Relaxed structures from a DFT study of gaseous AlH(NMe2); name: (dimethylamido)hydridoaluminium

They can include metastable forms and fragments. An ion may have rearranged or come apart. Learned potentials proposed many of the starting structures.

The neutral form of AlH(NMe2) (1 Al, 2 C, 7 H and 1 N atoms, doublet), relaxed in ωB97X-D3(BJ):
11
pbc="F F F"
Al -2.002 0.613 -0.26
H -2.177 1.447 -1.619
C 0.051 -0.736 1.221
N -0.347 0.043 0.063
C 0.772 0.315 -0.823
H 0.814 -0.213 1.814
H -0.808 -0.925 1.87
H 0.471 -1.707 0.925
H 0.445 0.902 -1.684
H 1.219 -0.617 -1.198
H 1.563 0.878 -0.308

The cation of AlH(NMe2) (1 Al, 2 C, 7 H and 1 N atoms, charge +1, singlet), relaxed in ωB97X-D3(BJ):
11
pbc="F F F"
Al -1.746 0.727 -0.531
H -3.122 1.297 -0.948
C -0.009 -0.67 1.169
N -0.225 0.095 -0.07
C 1.001 0.258 -0.868
H 0.723 -0.16 1.8
H -0.937 -0.774 1.739
H 0.359 -1.671 0.931
H 0.806 0.829 -1.781
H 1.393 -0.721 -1.155
H 1.757 0.791 -0.286

The anion of AlH(NMe2) (1 Al, 2 C, 7 H and 1 N atoms, charge -1, singlet), relaxed in ωB97X-D3(BJ):
11
pbc="F F F"
Al -2.015 0.498 -0.831
H -2.817 -0.322 0.429
C 0.074 -0.609 0.967
N -0.293 0.132 -0.212
C 0.88 0.59 -0.913
H 0.673 -0.002 1.674
H -0.825 -0.947 1.486
H 0.691 -1.497 0.729
H 0.589 1.148 -1.808
H 1.532 -0.246 -1.232
H 1.51 1.254 -0.289
